Relaxed structures from a DFT study of an O vacancy near the interface of monoclinic HfO2(001) on amorphous SiO2

They can include metastable forms and reference structures, such as a clean host or a free molecule. Learned potentials proposed many of the starting structures, and made any amorphous part.

A periodic cell (Hf50O177Si39, charge +2), relaxed in HSE06:
266
Lattice="11.4649 0 0 0.1224 11.5557 0 0 0 26.6217" pbc="T T T"
O 7.856 8.774 -0.001
O 10.472 1.792 0.129
O 0.412 4.095 0.109
O 2.879 8.659 0.083
O 3.425 11.353 0.108
O 9.264 5.363 0.154
O 1.209 6.743 0.228
O 6.13 4.181 0.334
O 2.766 2.332 0.52
O 0.57 9.285 0.529
O 7.443 0.204 0.638
O 5.453 7.007 0.693
Hf 5.665 11.405 0.681
Hf 3.553 6.784 0.902
Hf 9.962 8.997 0.914
Hf 0.757 2.223 1.241
Hf 7.744 4.481 1.252
Hf 9.094 0.78 1.424
Hf 4.708 3.201 1.418
Hf 0.149 5.608 1.6
Hf 6.79 7.987 1.649
Hf 2.387 10.096 1.565
O 1.176 0.31 1.792
O 8.274 2.665 1.828
O 3.582 4.925 1.772
O 10.543 7.294 1.929
O 5.804 9.711 1.866
O 5.435 1.434 2.371
O 10.104 10.674 2.388
O 7.702 6.158 2.469
O 0.893 3.764 2.568
O 3.243 8.325 2.571
O 8.584 8.661 2.675
O 10.796 1.739 2.75
O 3.825 10.944 2.808
O 6.248 3.999 2.855
O 1.597 6.25 2.869
O 10.243 5.076 3.134
O 3.521 2.85 3.249
O 8.121 0.548 3.301
O 1.234 9.734 3.296
O 5.842 7.561 3.464
Hf 7.117 2.281 3.697
Hf 2.593 4.604 3.717
Hf 9.44 6.949 3.676
Hf 0.308 11.546 3.66
Hf 4.805 9.326 3.752
Hf 3.94 1.041 4.045
Hf 8.635 10.282 4.09
Hf 10.826 3.349 4.155
Hf 6.275 5.678 4.174
Hf 1.737 7.928 4.154
O 1.906 0.786 4.428
O 8.827 3.036 4.518
O 4.283 5.384 4.506
O 11.177 7.565 4.538
O 6.62 10.021 4.455
O 5.828 1.306 5.048
O 1.275 3.627 5.128
O 8.181 5.927 5.109
O 10.515 10.54 5.051
O 3.612 8.242 5.181
O 11.121 1.465 5.34
O 8.903 8.378 5.348
O 6.577 3.769 5.409
O 2.034 6.069 5.449
O 4.343 10.699 5.375
O 3.569 2.027 5.936
O 10.469 4.409 5.942
O 8.253 11.283 5.927
O 1.334 8.934 5.976
O 5.922 6.59 6.056
Hf 1.564 1.733 6.291
Hf 8.452 4.063 6.345
Hf 10.805 8.622 6.329
Hf 6.252 10.96 6.297
Hf 3.9 6.357 6.395
Hf 9.868 0.424 6.706
Hf 5.296 2.742 6.731
Hf 0.74 5.059 6.804
Hf 7.659 7.356 6.782
Hf 3.085 9.642 6.779
O 8.947 2.251 7.145
O 6.661 9.118 7.11
O 2.087 11.417 7.053
O 4.33 4.526 7.165
O 11.274 6.851 7.24
O 6.185 1.045 7.671
O 1.63 3.353 7.745
O 10.849 10.281 7.657
O 8.53 5.666 7.772
O 3.968 7.947 7.803
O 0.074 1.301 7.954
O 6.992 3.632 8.016
O 9.313 8.208 8.007
O 4.751 10.523 7.957
O 2.412 5.914 8.092
O 8.803 0.107 8.511
O 4.292 2.439 8.589
O 11.127 4.704 8.652
O 6.631 7.044 8.706
O 2.031 9.312 8.652
Hf 7.888 1.887 8.912
Hf 1.065 11.127 8.876
Hf 3.308 4.19 8.979
Hf 10.185 6.518 9.048
Hf 5.622 8.808 8.95
Hf 4.674 0.588 9.31
Hf 9.327 9.852 9.334
Hf 0.142 2.88 9.392
Hf 7.067 5.213 9.443
Hf 2.412 7.506 9.512
O 2.676 0.315 9.649
O 7.343 9.594 9.702
O 9.618 2.45 9.906
O 5.049 4.925 9.896
O 0.445 7.128 9.96
O 11.237 10.111 10.223
O 6.555 0.87 10.27
O 2.046 3.107 10.334
O 8.94 5.399 10.399
O 0.448 0.975 10.541
O 4.357 7.733 10.476
O 5.085 10.192 10.55
O 7.322 3.316 10.559
O 2.749 5.576 10.7
O 9.592 7.988 10.687
O 8.928 11.013 11.096
O 4.308 1.552 11.162
O 11.287 3.768 11.327
O 2.048 8.473 11.416
O 6.693 6.143 11.55
Hf 2.31 1.156 11.558
Hf 9.22 3.67 11.611
Hf 11.445 8.461 11.638
Hf 7.016 10.513 11.578
Hf 4.684 5.957 11.66
Hf 10.555 0.1 11.828
Hf 6.113 2.238 11.811
Hf 1.658 4.429 12.022
Hf 3.867 9.354 11.99
O 2.871 10.98 12.214
Hf 8.368 7.103 12.35
O 7.457 8.804 12.355
O 4.965 3.869 12.517
O 10.863 9.974 12.72
O 9.604 1.71 12.822
O 7.178 0.715 12.884
O 2.583 2.846 13.001
O 9.434 5.069 13.043
O 7.611 3.127 13.08
O 10.546 7.264 13.096
O 5.398 10.547 13.078
O 0.652 0.778 13.172
O 3.229 5.528 13.247
O 4.275 7.71 13.223
O 0.622 5.248 13.407
O 4.816 1.62 13.725
Si 8.215 1.739 13.669
Si 4.059 3.109 13.659
Si 10.656 5.788 13.84
Si 3.341 6.816 14.244
O 1.451 9.986 14.209
Si 5.035 0.039 14.285
O 8.169 7.035 14.358
Si 0.727 11.429 14.506
O 1.926 7.511 14.613
O 4.141 3.73 15.115
O 3.865 11.077 15.053
O 10.678 11.171 15.086
O 8.192 1.626 15.281
Si 1.42 8.849 15.349
O 6.154 0.126 15.43
O 10.588 5.475 15.427
O 4.016 6.568 15.673
O 8.827 9.246 15.676
O 1.466 0.412 15.79
Si 8.279 7.705 15.801
O 11.369 8.733 15.861
Si 10.252 9.909 16.029
Si 6.936 1.251 16.277
Si 2.833 11.028 16.279
O 6.046 2.579 16.537
O 2.394 9.464 16.509
Si 4.699 3.46 16.619
O 6.85 7.661 16.557
O 9.193 6.944 16.927
Si 10.42 5.912 16.973
O 3.483 2.699 17.339
O 4.972 4.878 17.342
Si 4.113 6.26 17.256
O 0.294 6.646 17.499
O 10.264 10.433 17.541
O 3.346 0.079 17.622
O 7.305 0.635 17.72
O 6.459 9.76 17.948
O 2.723 6.01 18.023
O 4.804 7.507 18.021
Si 6.27 8.177 17.954
O 10.185 4.7 18.076
Si 3.083 1.511 18.339
O 1.529 1.605 18.721
Si 1.33 6.426 18.711
Si 7.117 10.982 18.775
Si 10.123 10.592 19.128
O 6.962 7.697 19.386
O 8.534 10.622 19.479
O 10.738 0.394 19.579
O 4.059 1.637 19.607
Si 10.826 4.403 19.559
O 1.482 7.75 19.601
O 0.73 5.252 19.664
Si 0.429 1.465 19.896
O 10.855 9.358 19.881
O 5.985 11.273 19.885
O 11.121 2.881 19.953
O 7.211 5.126 19.977
Si 6.659 6.576 20.453
Si 0.836 8.926 20.479
O 1.879 10.171 20.462
Si 4.872 0.723 20.656
O 9.752 4.872 20.731
O 5.209 6.558 21.14
Si 8.245 4.83 21.196
O 1.235 1.039 21.255
O 5.932 1.651 21.444
O 3.726 0.009 21.578
Si 2.241 11.263 21.617
O 7.763 6.473 21.862
O 5.166 4.048 21.96
O 0.639 8.473 22.026
O 7.733 3.615 22.111
Si 6.245 2.913 22.359
Si 4.892 5.568 22.414
O 1.752 10.611 23.036
O 3.45 5.708 23.052
Si 0.774 9.334 23.391
O 5.972 5.928 23.574
Si 7.294 6.812 23.573
O 6.098 2.383 23.878
O 10.778 9.809 23.872
O 6.964 8.291 24.055
O 10.135 0.683 24.323
O 8.486 6.176 24.384
O 8.281 10.396 24.44
O 11.119 3.012 24.469
O 1.796 4.414 24.486
O 3.537 1.464 24.608
Si 3.239 5.095 24.56
O 1.327 8.417 24.6
O 10.932 5.604 24.728
Si 9.811 10.738 24.756
Si 4.853 2.408 24.906
O 4.3 3.912 24.877
Si 0.344 4.329 25.105
Si 11.055 1.61 25.223
Si 7.219 9.449 25.222
Si 9.68 6.283 25.489
O 1.116 1.128 25.677
O 3.436 6.202 25.654
O 5.914 10.254 25.665
O 10.109 7.759 25.913
Si 2.752 1.127 25.99
Si 1.381 8.223 26.194
O 5.232 1.837 26.387
O 9.956 10.715 26.374

A periodic cell (Hf50O177Si39, charge +1, net moment 1 μB), relaxed in HSE06:
266
Lattice="11.4649 0 0 0.1224 11.5557 0 0 0 26.6217" pbc="T T T"
O 10.475 1.808 0.124
O 0.455 4.077 0.076
O 2.862 8.643 0.092
O 7.897 8.808 0.073
O 3.432 11.332 0.096
O 1.165 6.728 0.205
O 6.163 4.161 0.324
O 9.537 5.322 0.447
O 2.759 2.312 0.513
O 0.567 9.297 0.518
O 7.439 0.241 0.63
O 5.437 7.017 0.738
Hf 5.67 11.402 0.693
Hf 3.534 6.784 0.941
Hf 9.973 9.006 0.961
Hf 0.763 2.228 1.236
Hf 7.757 4.474 1.28
Hf 9.103 0.776 1.422
Hf 4.725 3.198 1.411
Hf 0.102 5.589 1.584
Hf 2.393 10.098 1.558
Hf 6.801 7.983 1.675
O 1.184 0.314 1.785
O 8.3 2.669 1.837
O 3.608 4.908 1.76
O 5.839 9.724 1.886
O 10.595 7.339 1.988
O 5.457 1.443 2.371
O 10.114 10.679 2.4
O 7.721 6.162 2.478
O 0.893 3.774 2.552
O 3.271 8.346 2.566
O 8.597 8.663 2.71
O 10.811 1.738 2.752
O 6.285 4.005 2.845
O 1.644 6.263 2.819
O 3.847 10.958 2.785
O 3.532 2.853 3.231
O 10.286 5.101 3.201
O 8.13 0.547 3.296
O 1.241 9.736 3.273
O 5.866 7.574 3.486
Hf 7.14 2.283 3.706
Hf 2.608 4.619 3.697
Hf 9.476 6.965 3.709
Hf 0.33 11.552 3.662
Hf 4.828 9.345 3.751
Hf 3.962 1.051 4.038
Hf 1.76 7.928 4.132
Hf 8.658 10.29 4.106
Hf 10.851 3.351 4.164
Hf 6.304 5.687 4.185
O 1.931 0.784 4.421
O 8.85 3.033 4.52
O 4.31 5.386 4.487
O 6.647 10.023 4.466
O 11.213 7.559 4.558
O 5.854 1.313 5.046
O 1.302 3.638 5.11
O 8.21 5.932 5.123
O 10.54 10.553 5.051
O 3.636 8.251 5.161
O 11.152 1.469 5.347
O 6.603 3.777 5.399
O 2.06 6.079 5.412
O 8.947 8.386 5.37
O 4.374 10.722 5.353
O 3.594 2.05 5.909
O 1.36 8.975 5.918
O 8.279 11.298 5.93
O 10.496 4.394 5.953
O 5.952 6.6 6.053
Hf 1.594 1.742 6.292
Hf 10.851 8.627 6.34
Hf 6.28 10.966 6.3
Hf 8.482 4.058 6.352
Hf 3.925 6.362 6.377
Hf 9.903 0.42 6.718
Hf 5.316 2.752 6.728
Hf 3.106 9.659 6.747
Hf 0.773 5.067 6.791
Hf 7.698 7.352 6.794
O 8.976 2.24 7.141
O 4.37 4.537 7.149
O 6.72 9.13 7.112
O 2.148 11.454 7.058
O 11.317 6.859 7.233
O 6.213 1.054 7.669
O 1.659 3.358 7.729
O 10.883 10.282 7.651
O 8.576 5.66 7.775
O 4.004 7.965 7.772
O 4.79 10.527 7.942
O 0.112 1.292 7.962
O 7.029 3.628 8.002
O 2.453 5.924 8.037
O 9.36 8.198 8.035
O 8.83 0.086 8.527
O 2.012 9.308 8.509
O 4.288 2.436 8.559
O 11.163 4.711 8.622
O 6.671 7.04 8.682
Hf 7.92 1.877 8.907
Hf 5.679 8.815 8.944
Hf 1.106 11.122 8.886
Hf 3.334 4.215 8.973
Hf 10.245 6.518 9.063
Hf 4.713 0.6 9.303
Hf 0.176 2.897 9.384
Hf 7.117 5.213 9.432
Hf 2.502 7.563 9.448
Hf 9.387 9.838 9.36
O 2.721 0.259 9.702
O 7.403 9.537 9.745
O 9.653 2.446 9.874
O 5.111 4.905 9.862
O 0.538 7.121 9.918
O 11.266 10.142 10.209
O 6.6 0.854 10.267
O 2.046 3.182 10.334
O 8.976 5.391 10.402
O 4.436 7.745 10.396
O 7.353 3.301 10.541
O 5.154 10.238 10.525
O 0.487 1.006 10.567
O 2.846 5.611 10.627
O 9.704 7.926 10.738
O 4.339 1.617 11.108
O 2.126 8.858 11.102
O 8.985 10.957 11.148
O 11.274 3.882 11.256
O 6.736 6.142 11.517
Hf 2.343 1.228 11.56
Hf 9.238 3.636 11.583
Hf 4.734 5.946 11.606
Hf 7.079 10.464 11.614
Hf 0.135 8.271 11.7
Hf 6.149 2.216 11.804
Hf 10.772 11.543 11.834
Hf 3.857 9.49 11.904
Hf 1.586 4.595 12.022
Hf 8.44 7.045 12.367
O 7.543 8.767 12.403
O 3.032 11.157 12.389
O 5.045 3.883 12.486
O 1.484 6.889 12.559
O 11.045 9.853 12.722
O 9.658 1.659 12.795
O 7.218 0.687 12.891
O 2.586 2.92 12.911
O 4.013 7.745 13.02
O 7.64 3.084 13.055
O 9.379 4.956 13.08
O 5.467 10.544 13.093
O 0.702 0.662 13.177
O 10.516 7.085 13.167
O 3.315 5.41 13.257
Si 8.274 1.714 13.642
Si 4.048 3.183 13.58
O 0.51 4.79 13.645
Si 2.73 6.896 13.576
O 4.798 1.654 13.684
Si 10.623 5.593 13.909
Si 5.05 0.078 14.251
O 1.609 9.802 14.284
O 8.145 6.918 14.377
Si 0.834 11.267 14.471
O 4.094 3.727 15.079
O 2.302 7.374 15.072
O 10.798 11.012 15.079
O 3.956 11.062 15.111
O 8.24 1.671 15.269
O 6.17 0.23 15.4
O 10.465 5.386 15.514
Si 1.614 8.771 15.54
O 8.968 9.122 15.599
O 1.522 0.365 15.741
Si 8.317 7.637 15.778
O 11.539 8.637 15.998
Si 10.368 9.778 16.037
Si 6.955 1.345 16.237
Si 2.907 11.081 16.314
O 6.839 7.747 16.445
O 6.059 2.686 16.507
Si 4.681 3.516 16.549
O 2.489 9.541 16.678
Si 10.374 5.84 17.045
O 9.173 6.922 16.996
O 4.946 5.025 17.158
O 3.508 2.866 17.424
O 0.347 6.449 17.535
O 10.244 10.334 17.533
O 3.382 0.239 17.625
O 7.286 0.74 17.698
O 4.62 7.701 17.686
Si 6.16 8.311 17.756
O 6.394 9.875 17.854
Si 4.257 6.175 18.014
O 10.091 4.675 18.178
Si 3.066 1.638 18.37
O 2.769 5.913 18.454
O 1.502 1.713 18.721
Si 7.074 11.073 18.721
Si 1.238 6.343 18.868
Si 10.077 10.586 19.1
O 6.686 7.666 19.18
O 8.48 10.668 19.418
O 10.74 0.379 19.486
O 1.345 7.736 19.632
O 4.004 1.739 19.668
Si 10.697 4.37 19.673
O 0.618 5.205 19.816
O 5.935 11.356 19.824
Si 0.389 1.47 19.877
O 10.756 9.377 19.938
O 11.024 2.84 20.012
Si 6.102 6.407 19.96
O 7.191 5.285 20.197
Si 0.736 8.93 20.516
O 1.819 10.139 20.459
Si 4.826 0.765 20.659
O 9.669 4.86 20.82
O 1.196 1.012 21.223
O 5.119 6.632 21.2
O 5.871 1.665 21.484
Si 8.218 4.99 21.461
O 3.806 11.543 21.532
Si 2.201 11.241 21.6
O 5.139 4.098 21.955
O 7.684 3.61 22.14
O 0.571 8.471 22.058
Si 6.211 2.948 22.373
O 8.143 6.288 22.444
Si 4.891 5.607 22.477
O 1.724 10.602 23.026
O 3.436 5.751 23.078
Si 0.746 9.332 23.419
O 5.936 5.93 23.648
Si 7.344 6.676 23.835
O 6.039 2.429 23.893
O 10.766 9.811 23.927
O 7.051 8.214 24.178
O 10.115 0.684 24.334
O 11.161 2.979 24.439
O 1.704 4.565 24.421
O 8.266 10.4 24.479
O 3.51 1.445 24.6
Si 3.187 5.138 24.577
O 1.325 8.407 24.602
O 10.734 5.519 24.735
Si 9.791 10.748 24.794
Si 4.798 2.421 24.915
O 4.188 3.904 24.907
Si 0.291 4.336 25.085
O 8.166 6.044 25.064
Si 11.062 1.598 25.223
Si 7.241 9.419 25.275
O 1.109 1.083 25.673
O 3.426 6.218 25.686
Si 9.647 6.226 25.699
O 5.922 10.215 25.705
Si 2.741 1.103 25.991
O 10.109 7.723 25.979
Si 1.364 8.211 26.201
O 5.202 1.836 26.383
O 9.952 10.738 26.408

A periodic cell (Hf50O177Si39), relaxed in HSE06:
266
Lattice="11.4649 0 0 0.1224 11.5557 0 0 0 26.6217" pbc="T T T"
O 10.478 1.811 0.122
O 0.468 4.075 0.074
O 2.862 8.641 0.097
O 7.905 8.809 0.081
O 3.433 11.329 0.094
O 1.159 6.735 0.208
O 6.17 4.152 0.324
O 2.766 2.304 0.52
O 9.562 5.322 0.461
O 0.572 9.303 0.517
O 7.444 0.243 0.632
Hf 5.675 11.4 0.68
O 5.432 7.012 0.759
Hf 3.525 6.78 0.954
Hf 9.976 9.007 0.96
Hf 0.768 2.23 1.231
Hf 7.764 4.478 1.273
Hf 9.11 0.777 1.419
Hf 4.727 3.194 1.399
Hf 0.104 5.589 1.579
Hf 2.395 10.098 1.556
Hf 6.803 7.985 1.672
O 1.184 0.313 1.784
O 8.307 2.672 1.833
O 3.611 4.9 1.764
O 5.839 9.725 1.886
O 10.601 7.343 1.994
O 5.462 1.447 2.371
O 10.118 10.682 2.402
O 7.728 6.165 2.474
O 0.897 3.776 2.55
O 3.273 8.353 2.572
O 10.815 1.741 2.75
O 8.6 8.665 2.712
O 6.293 4.01 2.842
O 1.658 6.266 2.812
O 3.848 10.96 2.786
O 3.537 2.852 3.232
O 10.294 5.104 3.206
O 8.136 0.551 3.296
O 1.242 9.736 3.274
O 5.876 7.579 3.492
Hf 7.142 2.286 3.7
Hf 2.612 4.617 3.693
Hf 9.48 6.968 3.708
Hf 4.831 9.347 3.749
Hf 0.333 11.554 3.66
Hf 3.966 1.052 4.035
Hf 1.763 7.928 4.132
Hf 8.661 10.293 4.103
Hf 10.854 3.352 4.161
Hf 6.308 5.688 4.182
O 1.933 0.787 4.418
O 8.853 3.035 4.516
O 4.314 5.388 4.484
O 6.65 10.028 4.463
O 11.217 7.559 4.558
O 5.858 1.314 5.043
O 1.304 3.637 5.107
O 8.213 5.931 5.12
O 10.542 10.553 5.051
O 3.64 8.25 5.162
O 11.153 1.468 5.344
O 6.606 3.777 5.396
O 2.063 6.078 5.408
O 8.95 8.385 5.37
O 4.377 10.721 5.352
O 3.597 2.046 5.909
O 1.362 8.971 5.919
O 8.281 11.296 5.93
O 10.498 4.391 5.953
O 5.955 6.596 6.053
Hf 1.595 1.74 6.29
Hf 10.853 8.623 6.341
Hf 6.282 10.964 6.299
Hf 8.483 4.056 6.35
Hf 3.927 6.36 6.375
Hf 9.906 0.417 6.718
Hf 5.32 2.751 6.726
Hf 3.108 9.657 6.748
Hf 0.776 5.065 6.79
Hf 7.701 7.349 6.794
O 2.146 11.449 7.05
O 8.977 2.237 7.137
O 4.372 4.535 7.144
O 6.721 9.127 7.107
O 11.316 6.855 7.229
O 10.885 10.278 7.649
O 6.214 1.051 7.665
O 1.66 3.355 7.722
O 8.577 5.658 7.769
O 4.007 7.961 7.77
O 4.791 10.522 7.937
O 0.112 1.289 7.958
O 7.031 3.626 7.999
O 2.455 5.921 8.031
O 9.361 8.195 8.033
O 8.833 0.083 8.524
O 2.016 9.306 8.507
O 4.292 2.436 8.553
O 11.167 4.708 8.619
O 6.677 7.039 8.682
Hf 7.921 1.874 8.908
Hf 5.68 8.812 8.944
Hf 1.104 11.119 8.885
Hf 3.336 4.214 8.972
Hf 10.243 6.515 9.066
Hf 4.712 0.598 9.299
Hf 0.175 2.894 9.383
Hf 7.119 5.209 9.436
Hf 9.389 9.833 9.364
Hf 2.505 7.559 9.452
O 2.718 0.262 9.687
O 7.403 9.539 9.739
O 9.651 2.441 9.87
O 5.114 4.902 9.859
O 0.539 7.116 9.911
O 11.268 10.141 10.206
O 6.599 0.85 10.261
O 2.045 3.18 10.322
O 8.981 5.375 10.388
O 4.442 7.743 10.392
O 7.352 3.296 10.537
O 5.152 10.235 10.517
O 0.484 1.001 10.564
O 2.851 5.608 10.618
O 9.704 7.92 10.732
O 4.337 1.612 11.094
O 2.128 8.848 11.099
O 8.986 10.954 11.144
O 11.272 3.872 11.251
O 6.74 6.134 11.525
Hf 2.34 1.223 11.556
Hf 9.236 3.631 11.585
Hf 4.736 5.936 11.615
Hf 7.077 10.467 11.611
Hf 0.133 8.26 11.701
Hf 6.146 2.209 11.805
Hf 10.772 11.538 11.841
Hf 3.863 9.479 11.904
Hf 1.587 4.592 12.021
Hf 8.434 7.048 12.405
O 7.536 8.77 12.396
O 3.028 11.146 12.366
O 5.039 3.872 12.479
O 1.486 6.872 12.542
O 11.034 9.84 12.712
O 9.655 1.655 12.798
O 7.222 0.684 12.88
O 2.583 2.909 12.891
O 7.639 3.08 13.047
O 4.014 7.727 13.006
O 9.373 4.956 13.077
O 5.462 10.538 13.083
O 0.709 0.655 13.171
O 3.31 5.401 13.245
O 10.52 7.077 13.16
Si 8.269 1.711 13.648
Si 4.043 3.164 13.578
O 0.502 4.779 13.631
Si 2.726 6.886 13.573
O 4.798 1.637 13.657
Si 10.621 5.587 13.914
Si 5.05 0.068 14.25
O 1.608 9.804 14.278
O 8.161 6.945 14.395
Si 0.846 11.272 14.478
O 2.281 7.376 15.049
O 4.057 3.695 15.065
O 10.806 11.024 15.072
O 3.952 11.062 15.104
O 8.225 1.676 15.269
O 6.181 0.219 15.378
O 10.469 5.378 15.511
Si 1.614 8.771 15.54
O 8.976 9.15 15.591
O 1.535 0.372 15.739
Si 8.327 7.664 15.812
O 11.538 8.648 15.994
Si 10.373 9.794 16.043
Si 6.929 1.349 16.238
Si 2.914 11.077 16.322
O 6.016 2.672 16.478
O 6.875 7.769 16.486
Si 4.647 3.542 16.552
O 2.485 9.543 16.672
Si 10.413 5.85 17.046
O 9.236 6.957 16.989
O 4.899 5.018 17.128
O 3.471 2.842 17.396
O 0.399 6.426 17.512
O 10.264 10.36 17.534
O 3.38 0.227 17.635
O 4.618 7.668 17.634
O 7.261 0.738 17.692
Si 6.125 8.292 17.796
O 6.348 9.88 17.842
O 10.104 4.684 18.165
Si 4.382 6.136 18.194
Si 3.047 1.636 18.363
O 2.811 5.907 18.498
O 1.48 1.687 18.716
Si 7.041 11.057 18.706
Si 1.297 6.33 18.856
Si 10.057 10.598 19.103
O 6.66 7.705 19.227
O 8.46 10.666 19.396
O 10.703 0.399 19.504
O 1.321 7.745 19.608
O 3.979 1.748 19.665
Si 10.692 4.398 19.673
O 0.609 5.229 19.818
O 5.926 11.376 19.828
Si 0.367 1.482 19.879
Si 5.952 6.385 19.887
O 10.741 9.394 19.945
O 11.025 2.864 20.014
O 7.135 5.323 20.207
Si 0.725 8.927 20.499
O 1.802 10.145 20.454
Si 4.81 0.78 20.653
O 9.638 4.877 20.798
O 1.174 1.017 21.227
O 5.199 6.703 21.307
Si 8.172 5.024 21.418
O 3.667 -0.001 21.529
O 5.837 1.686 21.491
Si 2.187 11.248 21.588
O 5.11 4.123 21.988
O 0.567 8.474 22.05
O 7.668 3.627 22.12
Si 6.196 2.979 22.361
Si 4.921 5.653 22.498
O 8.162 6.27 22.482
O 1.717 10.608 23.023
O 3.46 5.779 23.115
Si 0.748 9.331 23.407
O 5.947 5.884 23.724
Si 7.348 6.648 23.849
O 6.04 2.443 23.889
O 10.771 9.806 23.937
O 7.059 8.194 24.196
O 10.118 0.683 24.338
O 11.166 2.981 24.44
O 1.716 4.565 24.421
O 8.27 10.395 24.486
O 3.515 1.441 24.599
Si 3.201 5.139 24.585
O 1.329 8.412 24.6
O 10.745 5.523 24.744
Si 9.796 10.746 24.795
Si 4.805 2.421 24.908
O 4.176 3.894 24.958
Si 0.303 4.338 25.081
O 8.169 6.045 25.106
Si 11.065 1.601 25.22
Si 7.247 9.405 25.271
O 1.113 1.09 25.679
O 3.417 6.206 25.715
Si 9.657 6.226 25.706
O 5.931 10.205 25.708
Si 2.748 1.102 25.988
O 10.12 7.725 25.988
Si 1.366 8.215 26.195
O 5.208 1.824 26.379
O 9.954 10.742 26.412
